Relaxed surfaces of Pt8Y8O27 (Cm)

Miller indices refer to the conventional cell with roughly a = 12.4 Å, b = 7.2 Å, c = 12.4 Å, beta = 110.3°. A slab's termination, or an adsorbate's site, needn't be the most stable one. Unless it was free, the lattice is the bulk crystal's, which may come from another functional.

A (001) slab (27 O, 8 Pt and 8 Y atoms), relaxed in r2SCAN with the first 18 atoms held:
43
Lattice="7.1938 0 0 -3.5616 6.2503 0 0 0 25.5089" pbc="T T F"
Pt 6.992 0.117 10.875
Y 3.402 0.007 11.117
Y 1.739 3.17 11.057
Y 5.31 3.291 11.117
O 3.564 2.109 11.752
O -0.187 1.88 11.887
O 1.906 5.481 11.887
O -2.143 5.426 12.014
O 1.462 3.331 13.404
O -1.643 3.328 13.486
O -0.073 6.031 13.486
Pt -0.092 2.13 13.935
Pt 1.736 5.275 13.935
Y 3.511 2.14 13.973
Pt -1.871 5.268 13.991
O 5.567 0.945 14.48
O 1.454 0.954 14.474
O 3.523 4.514 14.474
O 0.009 1.778 7.676
O -2.026 5.358 7.665
O 2.092 5.362 7.676
Y 0 4.18 8.141
Pt 1.773 1.03 8.18
Pt 3.615 4.2 8.18
Pt 5.475 0.999 8.318
O 2.033 2.999 8.654
O 3.624 0.28 8.794
O 5.183 2.963 8.794
O 1.445 0.961 10.125
O 3.512 4.519 10.125
O -0.048 4.208 10.273
O -0.065 2.426 15.891
O -1.601 5.111 15.933
O 1.493 5.105 15.891
O 3.521 2.134 16.132
Y 5.331 1.083 16.94
Pt -0.058 4.214 16.874
Y 1.71 1.088 16.953
Y 3.534 4.226 16.953
O 7.114 0.046 17.582
O 1.5 3.309 17.747
O -1.616 3.299 17.75
O -0.034 6.021 17.75

A (001) slab (27 O, 8 Pt and 8 Y atoms), relaxed in r2SCAN with the first 19 atoms held:
43
Lattice="7.1938 0 0 -3.5616 6.2503 0 0 0 25.6704" pbc="T T F"
O 5.214 1.15 10.949
O 2.109 1.147 11.031
O 3.679 3.85 11.031
Pt -1.705 3.095 11.48
Pt 1.881 3.087 11.537
Y -3.492 6.21 11.518
Pt 0.099 6.2 11.48
O 0.082 2.334 12.019
O -1.436 5.015 12.025
O 1.645 5.024 12.019
O 3.691 0.24 13.477
O 2.133 2.941 13.524
O 5.251 2.925 13.477
O -3.489 6.208 13.714
Pt 3.699 2.031 14.427
Y -1.689 5.162 14.435
Y 0.08 2.033 14.463
Y 1.905 5.174 14.463
O 0.099 4.123 15.18
O 0.114 2.222 7.759
O 1.758 5.051 7.759
O 3.687 2.038 7.858
Y 5.489 0.991 8.511
Pt 0.157 4.089 8.619
Y 1.868 1.164 8.657
Y 3.546 4.051 8.657
O -3.364 6.136 9.297
O -1.5 3.335 9.471
O -0.008 5.902 9.471
O 1.691 3.198 9.59
O 2.148 1.131 15.329
O 5.236 1.138 15.326
O 3.713 3.824 15.329
O 0.1 1.774 16.839
O -1.896 5.282 16.839
O 2.14 5.285 16.839
Pt 1.949 1.012 17.358
Pt 5.451 1.013 17.383
Y 0.115 4.114 17.385
Pt 3.718 4.056 17.358
O 3.692 0.255 17.95
O 2.18 2.913 17.916
O 5.239 2.916 17.95

A (11-1) slab (54 O, 16 Pt and 16 Y atoms), relaxed in r2SCAN with the first 37 atoms held:
86
Lattice="7.1938 0 0 0.1906 12.3495 0 0 0 25.7113" pbc="T T F"
O 0.112 4.128 10.406
O 3.75 10.299 10.441
Y 1.954 5.15 11.017
Pt 3.577 2.09 11.225
Y 7.206 2.091 11.179
Y 5.526 5.133 11.151
Pt 0.162 8.193 11.185
Y 3.753 8.226 11.162
Y 1.95 11.324 11.191
Y 5.55 11.348 11.17
O 7.165 0.021 11.926
O 3.7 6.139 11.924
O 2.028 3.107 12.147
O 0.257 6.341 12.095
O 1.697 9.097 12.123
O 5.81 9.089 12.117
O 3.532 0.3 12.16
O 5.144 2.942 12.15
O 7.164 2.392 13.636
O 5.8 4.967 13.566
O 3.775 8.543 13.551
O 2.204 11.157 13.618
O 5.322 11.196 13.588
Pt 3.566 -0.001 14.149
Y 7.184 0.033 14.135
Pt 5.371 3.107 14.14
Pt 1.709 3.281 14.146
Pt 0.272 5.967 14.093
Y 3.863 6.232 14.117
Pt 1.966 9.216 14.116
Pt 5.574 9.272 14.105
O 3.557 3.974 14.631
O 1.797 7.215 14.596
O 5.846 7.352 14.607
O 2.05 1.212 14.659
O 5.094 1.186 14.699
O 0.179 9.976 14.657
O 2.112 2.828 7.57
O 0.115 6.468 7.583
O 3.422 0.327 7.667
O 1.622 9.105 7.723
O 5.743 9.063 7.681
Pt 1.633 1.005 8.153
Y 0.178 4.158 8.22
Pt 5.523 7.135 8.176
Pt 1.842 7.2 8.228
Y 3.709 10.265 8.249
Pt 5.021 1.222 8.327
Pt 3.709 3.681 8.273
Pt 7.26 10.209 8.294
O 5.329 5.043 8.631
O 6.982 1.938 8.662
O 2.133 5.233 8.706
O 3.706 7.917 8.738
O 1.609 11.435 8.797
O 5.692 11.451 8.751
O 3.759 3.817 10.242
O 1.727 7.372 10.229
O 2 1.222 10.315
O 5.12 1.231 10.299
O 5.793 7.287 10.271
O 7.317 9.99 10.28
O 1.535 3.277 16.104
O 5.658 3.264 16.108
O 0.138 5.818 16.06
O 2.23 9.368 16.074
O 5.308 9.428 16.065
O 3.778 12.048 16.101
O 7.184 0.01 16.306
O 3.759 6.192 16.306
Y 1.814 1.046 17.093
Y 5.37 1.028 17.127
Y 3.629 4.121 17.109
Pt 7.232 4.119 17.111
Y 1.929 7.187 17.085
Y 5.56 7.219 17.094
Y 0.169 10.272 17.102
Pt 3.762 10.277 17.065
O 3.594 2.067 17.77
O 0.161 8.22 17.752
O 3.77 8.498 17.94
O 2.213 11.168 17.933
O 5.323 11.17 17.946
O 7.206 2.333 17.972
O 1.631 5.015 17.969
O 5.716 5.04 17.979
